Relaxed structures from a DFT study of Al(C2H5)2Cp adsorbed on Al-terminated RuAl(100)

They can include metastable forms and reference structures, such as a clean host or a free molecule. Learned potentials proposed many of the starting structures, and made any amorphous part.

A slab (Al73C9H15Ru54), relaxed in rev-vdW-DF2 with the first 72 atoms held:
151
Lattice="12.6974 0 0 0 12.6974 0 0 0 27.5" pbc="T T F"
Al 0 0 6
Al 4.233 0 6
Al 8.465 0 6
Al 2.116 2.116 6
Al 6.349 2.116 6
Al 10.581 2.116 6
Al 0 4.233 6
Al 4.233 4.233 6
Al 8.465 4.233 6
Al 2.116 6.349 6
Al 6.349 6.349 6
Al 10.581 6.349 6
Al 0 8.465 6
Al 4.233 8.465 6
Al 8.465 8.465 6
Al 2.116 10.581 6
Al 6.349 10.581 6
Al 10.581 10.581 6
Ru 2.116 0 7.496
Ru 6.349 0 7.496
Ru 10.581 0 7.496
Ru 0 2.116 7.496
Ru 4.233 2.116 7.496
Ru 8.465 2.116 7.496
Ru 2.116 4.233 7.496
Ru 6.349 4.233 7.496
Ru 10.581 4.233 7.496
Ru 0 6.349 7.496
Ru 4.233 6.349 7.496
Ru 8.465 6.349 7.496
Ru 2.116 8.465 7.496
Ru 6.349 8.465 7.496
Ru 10.581 8.465 7.496
Ru 0 10.581 7.496
Ru 4.233 10.581 7.496
Ru 8.465 10.581 7.496
Al 0 0 8.993
Al 4.233 0 8.993
Al 8.465 0 8.993
Al 2.116 2.116 8.993
Al 6.349 2.116 8.993
Al 10.581 2.116 8.993
Al 0 4.233 8.993
Al 4.233 4.233 8.993
Al 8.465 4.233 8.993
Al 2.116 6.349 8.993
Al 6.349 6.349 8.993
Al 10.581 6.349 8.993
Al 0 8.465 8.993
Al 4.233 8.465 8.993
Al 8.465 8.465 8.993
Al 2.116 10.581 8.993
Al 6.349 10.581 8.993
Al 10.581 10.581 8.993
Ru 2.116 0 10.489
Ru 6.349 0 10.489
Ru 10.581 0 10.489
Ru 0 2.116 10.489
Ru 4.233 2.116 10.489
Ru 8.465 2.116 10.489
Ru 2.116 4.233 10.489
Ru 6.349 4.233 10.489
Ru 10.581 4.233 10.489
Ru 0 6.349 10.489
Ru 4.233 6.349 10.489
Ru 8.465 6.349 10.489
Ru 2.116 8.465 10.489
Ru 6.349 8.465 10.489
Ru 10.581 8.465 10.489
Ru 0 10.581 10.489
Ru 4.233 10.581 10.489
Ru 8.465 10.581 10.489
Al 2.12 2.113 11.946
Al 8.465 8.506 11.942
Al 12.696 12.694 11.95
Al 8.462 0.024 11.983
Al 6.374 2.104 11.981
Al 10.556 2.105 11.972
Al 0.007 4.24 11.951
Al 4.226 4.238 11.952
Al 8.464 4.194 11.97
Al 2.115 6.35 11.969
Al 6.317 6.349 11.96
Al 10.612 6.352 11.96
Al 4.236 8.46 11.961
Al 12.693 8.459 11.963
Al 2.116 10.578 11.952
Al 6.349 10.581 11.962
Al 10.581 10.576 11.961
Al 4.237 12.696 11.953
Ru 8.462 6.391 13.373
Ru 6.348 0.014 13.545
Ru 10.582 0.005 13.53
Ru 0.015 2.11 13.508
Ru 4.228 2.111 13.516
Ru 2.114 4.227 13.52
Ru 6.347 4.225 13.477
Ru 10.583 4.231 13.471
Ru 6.366 8.437 13.547
Ru 2.115 8.464 13.533
Ru 0 10.578 13.517
Ru 4.231 10.579 13.514
Ru 8.465 10.563 13.526
Ru 2.115 12.691 13.532
Ru 12.669 6.347 13.565
Ru 4.257 6.35 13.556
Ru 10.562 8.437 13.55
Ru 8.46 2.161 13.841
Al 2.123 2.116 14.771
Al 10.672 2.14 14.804
Al 4.25 4.235 14.755
Al 12.677 4.229 14.763
Al 8.468 4.467 14.801
Al 2.116 6.341 14.767
Al 4.25 8.464 14.776
Al 12.679 8.463 14.778
Al 2.116 10.576 14.777
Al 6.347 10.568 14.764
Al 10.582 10.566 14.767
Al 8.47 12.626 14.792
Al 4.232 12.687 14.775
Al 12.694 12.688 14.774
Al 6.257 2.143 14.872
Al 6.417 6.296 14.938
Al 10.503 6.299 14.94
Al 8.463 8.413 14.862
Al 8.387 2.658 16.532
H 5.609 2.264 16.943
C 8.442 4.968 16.882
C 7.205 5.945 16.865
C 9.69 5.934 16.861
H 10.906 2.05 17.175
C 7.768 7.24 17.295
C 9.141 7.234 17.293
C 6.604 2.206 17.445
H 6.813 0.021 17.474
H 6.358 5.588 17.474
H 10.534 5.566 17.469
H 7.155 8.098 17.582
H 9.762 8.086 17.58
C 9.91 2 17.674
H 9.743 0.911 17.796
H 8.443 4.478 17.88
C 6.675 0.858 18.182
H 6.518 3.042 18.168
H 5.758 0.645 18.756
H 7.519 0.829 18.887
H 10.325 3.731 18.959
C 10.052 2.669 19.052
H 9.108 2.628 19.621
H 10.825 2.187 19.672

A slab (Al73C9H15Ru54), relaxed in rev-vdW-DF2 with the first 72 atoms held:
151
Lattice="12.6974 0 0 0 12.6974 0 0 0 27.5" pbc="T T F"
Al 0 0 6
Al 4.233 0 6
Al 8.465 0 6
Al 2.116 2.116 6
Al 6.349 2.116 6
Al 10.581 2.116 6
Al 0 4.233 6
Al 4.233 4.233 6
Al 8.465 4.233 6
Al 2.116 6.349 6
Al 6.349 6.349 6
Al 10.581 6.349 6
Al 0 8.465 6
Al 4.233 8.465 6
Al 8.465 8.465 6
Al 2.116 10.581 6
Al 6.349 10.581 6
Al 10.581 10.581 6
Ru 2.116 0 7.496
Ru 6.349 0 7.496
Ru 10.581 0 7.496
Ru 0 2.116 7.496
Ru 4.233 2.116 7.496
Ru 8.465 2.116 7.496
Ru 2.116 4.233 7.496
Ru 6.349 4.233 7.496
Ru 10.581 4.233 7.496
Ru 0 6.349 7.496
Ru 4.233 6.349 7.496
Ru 8.465 6.349 7.496
Ru 2.116 8.465 7.496
Ru 6.349 8.465 7.496
Ru 10.581 8.465 7.496
Ru 0 10.581 7.496
Ru 4.233 10.581 7.496
Ru 8.465 10.581 7.496
Al 0 0 8.993
Al 4.233 0 8.993
Al 8.465 0 8.993
Al 2.116 2.116 8.993
Al 6.349 2.116 8.993
Al 10.581 2.116 8.993
Al 0 4.233 8.993
Al 4.233 4.233 8.993
Al 8.465 4.233 8.993
Al 2.116 6.349 8.993
Al 6.349 6.349 8.993
Al 10.581 6.349 8.993
Al 0 8.465 8.993
Al 4.233 8.465 8.993
Al 8.465 8.465 8.993
Al 2.116 10.581 8.993
Al 6.349 10.581 8.993
Al 10.581 10.581 8.993
Ru 2.116 0 10.489
Ru 6.349 0 10.489
Ru 10.581 0 10.489
Ru 0 2.116 10.489
Ru 4.233 2.116 10.489
Ru 8.465 2.116 10.489
Ru 2.116 4.233 10.489
Ru 6.349 4.233 10.489
Ru 10.581 4.233 10.489
Ru 0 6.349 10.489
Ru 4.233 6.349 10.489
Ru 8.465 6.349 10.489
Ru 2.116 8.465 10.489
Ru 6.349 8.465 10.489
Ru 10.581 8.465 10.489
Ru 0 10.581 10.489
Ru 4.233 10.581 10.489
Ru 8.465 10.581 10.489
Al 4.229 0.003 11.95
Al 0.043 4.232 11.941
Al 6.345 10.576 11.947
Al 12.691 0.005 11.963
Al 2.111 2.117 11.961
Al 6.337 2.141 11.972
Al 10.584 2.084 11.958
Al 4.257 4.234 11.983
Al 8.426 4.236 11.971
Al 2.116 6.348 11.96
Al 6.338 6.323 11.983
Al 10.58 6.381 11.961
Al 4.232 8.462 11.952
Al 8.47 8.47 11.954
Al 12.69 8.462 11.96
Al 2.113 10.583 11.951
Al 10.582 10.582 11.97
Al 8.472 12.69 11.951
Ru 10.625 4.233 13.37
Ru 2.113 0.001 13.517
Ru 4.239 2.117 13.532
Ru 8.463 2.116 13.47
Ru 2.098 4.232 13.525
Ru 4.245 6.349 13.538
Ru 12.674 6.331 13.542
Ru 8.458 6.352 13.483
Ru 2.111 8.466 13.51
Ru 6.343 8.467 13.522
Ru 4.226 10.585 13.53
Ru 8.459 10.582 13.521
Ru 12.696 10.583 13.534
Ru 6.343 12.683 13.509
Ru 10.579 0.027 13.564
Ru 12.668 2.136 13.551
Ru 10.581 8.441 13.558
Ru 6.397 4.239 13.844
Al 4.223 0.005 14.775
Al 8.461 0.019 14.762
Al 12.695 0.019 14.778
Al 6.374 2.027 14.804
Al 2.101 2.116 14.767
Al 4.163 4.233 14.793
Al 8.706 4.232 14.8
Al 2.107 6.351 14.764
Al 8.466 8.447 14.762
Al 12.695 8.447 14.775
Al 4.217 8.467 14.766
Al 2.111 10.581 14.775
Al 6.347 10.574 14.772
Al 10.573 10.581 14.768
Al 10.528 2.191 14.936
Al 12.646 4.236 14.862
Al 10.54 6.28 14.936
Al 6.373 6.441 14.883
Al 6.908 4.337 16.536
C 10.142 2.997 16.868
C 9.218 4.276 16.886
C 10.241 5.479 16.851
H 5.727 6.899 16.859
H 6.338 1.829 17.247
C 11.459 3.497 17.292
C 11.526 4.868 17.259
C 6.334 6.129 17.395
H 9.747 2.152 17.456
H 12.405 5.451 17.546
H 9.936 6.319 17.493
H 12.289 2.845 17.575
C 6.256 2.839 17.71
H 8.05 7.45 17.668
H 5.162 2.996 17.798
H 8.737 4.3 17.889
H 5.536 5.671 18.018
C 7.33 6.885 18.283
H 7.917 6.207 18.92
H 6.827 7.609 18.945
H 7.958 2.518 19.061
C 6.885 2.763 19.112
H 6.798 3.724 19.645
H 6.407 1.998 19.744

A slab (Al73C9H15Ru54), relaxed in rev-vdW-DF2 with the first 72 atoms held:
151
Lattice="12.6974 0 0 0 12.6974 0 0 0 27.5" pbc="T T F"
Al 0 0 6
Al 4.233 0 6
Al 8.465 0 6
Al 2.116 2.116 6
Al 6.349 2.116 6
Al 10.581 2.116 6
Al 0 4.233 6
Al 4.233 4.233 6
Al 8.465 4.233 6
Al 2.116 6.349 6
Al 6.349 6.349 6
Al 10.581 6.349 6
Al 0 8.465 6
Al 4.233 8.465 6
Al 8.465 8.465 6
Al 2.116 10.581 6
Al 6.349 10.581 6
Al 10.581 10.581 6
Ru 2.116 0 7.496
Ru 6.349 0 7.496
Ru 10.581 0 7.496
Ru 0 2.116 7.496
Ru 4.233 2.116 7.496
Ru 8.465 2.116 7.496
Ru 2.116 4.233 7.496
Ru 6.349 4.233 7.496
Ru 10.581 4.233 7.496
Ru 0 6.349 7.496
Ru 4.233 6.349 7.496
Ru 8.465 6.349 7.496
Ru 2.116 8.465 7.496
Ru 6.349 8.465 7.496
Ru 10.581 8.465 7.496
Ru 0 10.581 7.496
Ru 4.233 10.581 7.496
Ru 8.465 10.581 7.496
Al 0 0 8.993
Al 4.233 0 8.993
Al 8.465 0 8.993
Al 2.116 2.116 8.993
Al 6.349 2.116 8.993
Al 10.581 2.116 8.993
Al 0 4.233 8.993
Al 4.233 4.233 8.993
Al 8.465 4.233 8.993
Al 2.116 6.349 8.993
Al 6.349 6.349 8.993
Al 10.581 6.349 8.993
Al 0 8.465 8.993
Al 4.233 8.465 8.993
Al 8.465 8.465 8.993
Al 2.116 10.581 8.993
Al 6.349 10.581 8.993
Al 10.581 10.581 8.993
Ru 2.116 0 10.489
Ru 6.349 0 10.489
Ru 10.581 0 10.489
Ru 0 2.116 10.489
Ru 4.233 2.116 10.489
Ru 8.465 2.116 10.489
Ru 2.116 4.233 10.489
Ru 6.349 4.233 10.489
Ru 10.581 4.233 10.489
Ru 0 6.349 10.489
Ru 4.233 6.349 10.489
Ru 8.465 6.349 10.489
Ru 2.116 8.465 10.489
Ru 6.349 8.465 10.489
Ru 10.581 8.465 10.489
Ru 0 10.581 10.489
Ru 4.233 10.581 10.489
Ru 8.465 10.581 10.489
Al 0 0.002 11.941
Al 8.463 -0.001 11.949
Al 6.348 2.114 11.947
Al 6.35 6.348 11.94
Al 8.466 8.466 11.941
Al 6.349 10.582 11.949
Al 10.579 10.579 11.942
Al 4.233 12.696 11.948
Al 2.117 2.129 11.953
Al 10.58 2.126 11.952
Al 4.22 4.231 11.953
Al 8.475 4.229 11.951
Al 0.001 4.265 12
Al 2.084 6.347 11.998
Al 10.613 6.337 11.985
Al 0.011 8.434 11.982
Al 4.224 8.468 11.951
Al 2.12 10.573 11.951
Ru 6.348 -0.001 13.529
Ru -0.001 2.104 13.505
Ru 4.235 2.11 13.508
Ru 8.456 2.114 13.512
Ru 6.354 4.229 13.521
Ru 10.593 4.248 13.55
Ru 4.249 6.35 13.498
Ru 8.454 6.345 13.501
Ru 10.592 8.449 13.489
Ru 2.105 8.453 13.546
Ru 6.355 8.465 13.517
Ru 0.001 10.596 13.502
Ru 4.234 10.586 13.517
Ru 8.465 10.581 13.52
Ru 2.117 12.696 13.525
Ru 10.58 12.69 13.518
Ru 2.099 4.253 13.564
Ru 0.002 6.344 13.968
Al 10.564 2.108 14.743
Al 4.233 4.221 14.749
Al 4.242 8.474 14.75
Al 8.48 8.466 14.739
Al 10.578 10.562 14.744
Al 4.232 0.001 14.773
Al 8.466 -0.001 14.769
Al 12.695 0.007 14.769
Al 2.123 2.12 14.756
Al 6.345 2.116 14.771
Al 8.474 4.229 14.771
Al 6.348 6.348 14.767
Al 12.67 8.59 14.847
Al 2.119 10.576 14.766
Al 6.349 10.578 14.771
Al 12.687 4.077 14.918
Al 2.278 6.373 14.912
Al 10.453 6.372 14.877
Al 0.278 6.094 16.549
H 12.05 3.307 16.751
H 3.204 6.1 16.794
C 12.636 4.1 17.27
C 2.251 6.417 17.274
H 2.366 8.617 17.297
H 1.972 3.265 17.401
H 8.698 7.936 17.418
H 10.372 10.054 17.528
C 9.776 7.891 17.587
C 10.66 9.009 17.66
C 10.501 6.731 17.839
H 10.082 5.731 17.947
C 1.071 3.389 18.027
H 11.865 4.433 17.99
H 2.158 5.621 18.032
C 2.517 7.76 17.975
C 11.934 8.549 17.953
C 11.896 7.098 18.06
H 0.11 9.172 18.131
H 0.768 2.386 18.371
H 3.551 7.823 18.353
H 1.852 7.901 18.84
H 1.381 3.95 18.923
H 12.467 6.601 18.858
